Relaxed point defects in IrPO4 (Cmcm)

Each is one defect in a periodic cell, named by the atoms that it adds and removes. Nearby atoms may have rearranged, and its site needn't be the most stable one. Unless it was free, the lattice is the bulk crystal's, which may come from another functional.

One interstitial H atom (HIr16O64P16, charge -1), loosely relaxed in r2SCAN+rVV10:
97
Lattice="10.3067 0 0 5.1534 -7.8593 -6.3807 5.1534 7.8593 -6.3807" pbc="T T T"
Ir 10.302 0.005 -12.751
Ir 15.452 0.007 -12.742
P 12.899 -1.193 -11.171
P 18.066 -1.185 -11.193
O 11.621 -0.266 -11.2
O 9.018 -0.213 -11.155
O 14.117 -0.19 -11.164
O 16.794 -0.235 -11.207
O 18.075 -1.975 -9.932
O 12.902 -1.919 -9.857
O 10.397 2.024 -9.876
O 15.516 2.022 -9.872
Ir 10.38 0.004 -9.584
Ir 15.525 -0.005 -9.599
Ir 12.896 3.926 -9.558
O 7.875 2.013 -9.478
O 10.328 -2.009 -9.274
O 12.936 1.908 -9.262
O 15.495 -2.016 -9.248
O 6.926 0.016 -8.575
P 7.842 1.186 -8.222
O 6.431 -3.721 -7.96
O 9.043 -3.701 -7.971
O 11.587 -3.697 -7.957
O 14.186 -3.718 -7.982
P 10.313 -2.748 -7.971
O 11.674 0.18 -7.961
O 14.219 0.219 -7.98
O 9.189 0.384 -8.018
P 12.946 1.148 -7.966
O 9.041 4.146 -7.969
O 11.577 4.143 -7.968
O 14.196 4.132 -7.953
O 16.721 4.149 -7.997
P 10.309 5.103 -7.957
P 15.456 5.103 -7.965
P 15.462 -2.763 -7.948
H 6.274 -0.119 -7.159
O 7.606 1.896 -6.914
O 12.861 -5.887 -6.674
O 10.313 -1.998 -6.675
O 12.879 1.905 -6.669
O 10.315 5.843 -6.653
O 15.479 5.846 -6.663
O 7.697 -5.929 -6.633
O 15.418 -2.099 -6.616
Ir 7.738 -3.907 -6.366
Ir 12.899 -3.877 -6.356
Ir 10.315 0.021 -6.374
Ir 7.707 3.882 -6.408
Ir 12.888 3.92 -6.372
Ir 5.093 -0.069 -6.268
O 5.138 -5.828 -6.079
O 10.313 -5.827 -6.08
O 7.733 -1.892 -6.061
O 10.286 2.03 -6.084
O 7.77 5.886 -6.067
O 12.922 5.95 -6.129
O 5.144 1.961 -6.009
O 12.931 -1.879 -5.912
P 5.172 -5.076 -4.783
P 10.331 -5.078 -4.781
O 3.917 -4.101 -4.769
O 6.443 -4.119 -4.784
O 9.051 -4.134 -4.767
O 11.579 -4.093 -4.786
P 7.694 -1.15 -4.755
O 8.95 -0.163 -4.781
P 10.292 2.767 -4.78
O 3.877 3.711 -4.77
O 6.417 3.692 -4.782
O 9.014 3.707 -4.795
O 11.568 3.711 -4.778
O 11.49 -0.263 -4.737
O 6.406 -0.241 -4.685
P 5.141 2.739 -4.745
P 12.83 -1.106 -4.623
O 13.913 -0.023 -4.497
O 7.734 -1.919 -3.465
O 10.279 2.029 -3.477
O 5.123 2.056 -3.405
O 12.807 -1.858 -3.321
Ir 2.591 -3.868 -3.195
Ir 10.249 0.018 -3.165
Ir 2.573 3.918 -3.184
Ir 7.724 3.927 -3.187
Ir 5.108 0.028 -3.118
O 5.146 -1.999 -2.868
O 10.257 -2 -2.875
O 7.709 1.911 -2.887
O 2.54 1.926 -2.845
O 1.278 0.222 -1.578
O 6.474 0.207 -1.553
O 8.983 0.252 -1.554
P 2.543 1.182 -1.552
P 7.713 1.194 -1.57
O 3.807 0.231 -1.533

One interstitial H atom (HIr32O128P32, charge +1), loosely relaxed in r2SCAN+rVV10:
193
Lattice="10.3067 7.8593 0 10.3067 -7.8593 0 0 7.8593 -12.7613" pbc="T T T"
Ir 12.885 3.938 -12.759
Ir 12.883 11.79 -12.751
O 10.324 2.049 -12.468
O 2.507 5.953 -12.473
O 7.725 5.951 -12.472
O 12.903 5.953 -12.473
O 5.15 9.871 -12.464
O 10.305 9.874 -12.472
O 15.457 9.876 -12.472
O 18.182 5.935 -12.43
P 10.313 2.786 -11.155
O 6.418 3.72 -11.168
O 9.04 3.73 -11.164
O 11.579 3.74 -11.161
O 14.194 3.721 -11.162
P 2.566 6.698 -11.168
P 7.727 6.69 -11.167
P 12.888 6.694 -11.169
O 3.845 7.634 -11.173
O 6.457 7.647 -11.167
O 8.999 7.645 -11.168
O 11.615 7.645 -11.169
O 16.763 7.611 -11.18
O 1.316 7.686 -11.159
O 14.156 7.656 -11.171
O 19.308 7.686 -11.151
P 5.144 10.613 -11.163
P 10.31 10.607 -11.166
P 15.458 10.621 -11.17
O 6.426 11.567 -11.164
O 9.029 11.561 -11.169
O 11.563 11.584 -11.165
O 14.185 11.577 -11.167
P 18.051 6.746 -11.097
O 10.313 2.035 -9.86
O 7.727 5.946 -9.867
O 2.565 5.952 -9.87
O 12.89 5.951 -9.868
O 5.148 9.871 -9.862
O 10.308 9.866 -9.866
O 15.459 9.875 -9.87
O 18.042 5.947 -9.848
Ir 10.323 0.02 -9.553
Ir 7.728 3.931 -9.571
Ir 12.887 3.934 -9.565
Ir 10.307 7.85 -9.571
Ir 5.151 7.853 -9.57
Ir 15.455 7.858 -9.568
Ir 7.73 11.774 -9.56
Ir 12.879 11.79 -9.57
O 10.301 -2.002 -9.269
O 7.732 1.908 -9.279
O 12.885 1.918 -9.269
O 5.147 5.839 -9.282
O 10.309 5.837 -9.281
O 15.465 5.84 -9.272
O 7.729 9.768 -9.28
O 12.882 9.775 -9.28
P 10.306 -2.757 -7.97
O 6.462 0.208 -7.977
O 9.002 0.213 -7.971
O 11.619 0.212 -7.965
O 14.154 0.211 -7.974
P 7.73 1.169 -7.973
P 12.89 1.172 -7.969
O 1.267 4.146 -7.977
O 3.88 4.14 -7.977
O 6.418 4.137 -7.981
O 9.038 4.139 -7.978
O 11.579 4.142 -7.974
O 14.194 4.138 -7.971
O 16.73 4.135 -7.972
O 19.345 4.14 -7.973
P 5.15 5.097 -7.979
P 10.307 5.097 -7.977
P 15.461 5.095 -7.969
O 6.46 8.068 -7.978
O 8.997 8.067 -7.98
O 11.616 8.068 -7.978
O 14.155 8.074 -7.982
P 7.729 9.024 -7.975
P 12.88 9.03 -7.979
O 10.306 -2.017 -6.668
O 7.727 1.915 -6.675
O 12.889 1.914 -6.667
O 5.152 5.842 -6.679
O 10.305 5.844 -6.678
O 15.461 5.84 -6.67
O 7.73 9.77 -6.676
O 12.88 9.772 -6.678
Ir 10.309 0.001 -6.374
Ir 2.575 3.931 -6.381
Ir 7.728 3.931 -6.388
Ir 12.883 3.931 -6.377
Ir 18.038 3.928 -6.377
Ir 5.154 7.859 -6.38
Ir 10.305 7.862 -6.385
Ir 15.46 7.859 -6.385
O 7.731 -1.913 -6.084
O 12.884 -1.912 -6.083
O 5.148 2.017 -6.095
O 10.31 2.016 -6.087
O 15.463 2.018 -6.084
O 7.729 5.948 -6.094
O 12.882 5.95 -6.091
O 10.306 9.88 -6.085
P 7.729 -1.166 -4.785
P 12.886 -1.166 -4.783
O 6.458 -0.211 -4.788
O 8.999 -0.208 -4.784
O 11.618 -0.206 -4.781
O 14.156 -0.209 -4.784
P 5.147 2.759 -4.793
P 10.307 2.763 -4.788
P 15.463 2.76 -4.782
O 1.27 3.722 -4.784
O 3.882 3.72 -4.788
O 6.417 3.72 -4.797
O 9.034 3.718 -4.792
O 11.574 3.724 -4.785
O 14.188 3.716 -4.779
O 16.728 3.722 -4.784
O 19.346 3.723 -4.782
P 7.73 6.688 -4.792
P 12.882 6.695 -4.792
O 6.462 7.645 -4.785
O 8.998 7.649 -4.789
O 11.613 7.655 -4.79
O 14.15 7.653 -4.79
P 10.307 10.626 -4.786
O 7.728 -1.905 -3.48
O 12.888 -1.908 -3.48
O 5.152 2.013 -3.493
O 10.305 2.023 -3.483
O 15.461 2.015 -3.482
O 7.733 5.934 -3.493
O 12.878 5.951 -3.489
O 10.308 9.882 -3.481
Ir 7.73 -3.919 -3.191
Ir 12.885 -3.922 -3.192
Ir 5.15 -0.003 -3.197
Ir 10.308 0.001 -3.191
Ir 15.464 0 -3.192
Ir 7.714 3.912 -3.208
Ir 12.888 3.933 -3.194
Ir 10.307 7.874 -3.202
O 5.147 -2.019 -2.894
O 10.309 -2.014 -2.894
O 15.47 -2.021 -2.892
O 2.582 1.919 -2.9
O 7.724 1.896 -2.903
O 12.884 1.916 -2.892
O 18.035 1.924 -2.896
O 10.299 5.841 -2.919
P 10.292 5.048 -1.665
O 6.422 -3.714 -1.592
O 9.038 -3.715 -1.594
O 11.58 -3.715 -1.595
O 14.192 -3.704 -1.588
P 5.149 -2.763 -1.593
P 10.309 -2.759 -1.594
P 15.47 -2.768 -1.594
O 1.304 0.224 -1.598
O 3.843 0.21 -1.599
O 6.457 0.193 -1.601
O 8.996 0.202 -1.597
O 11.617 0.213 -1.594
O 14.157 0.213 -1.595
O 16.779 0.207 -1.597
O 19.314 0.228 -1.593
P 7.723 1.145 -1.608
P 2.587 1.178 -1.599
P 12.885 1.17 -1.592
P 18.034 1.183 -1.597
O 6.415 4.105 -1.603
O 9.036 4.104 -1.612
O 14.187 4.135 -1.591
O 11.581 4.183 -1.582
O 5.132 -2.022 -0.289
O 10.312 -2.02 -0.289
O 15.528 -2.022 -0.289
O 2.581 1.92 -0.298
O 7.714 1.883 -0.294
O 12.887 1.915 -0.291
O 18.04 1.916 -0.29
O 10.157 5.86 -0.338
Ir 10.327 -7.799 -0.002
Ir 7.729 -3.922 0.001
Ir 5.152 -0.007 -0.003
Ir 10.307 -0.007 -0.002
Ir 15.46 0.001 -0.011
Ir 7.71 3.871 -0.001
H 9.002 5.904 -0.005
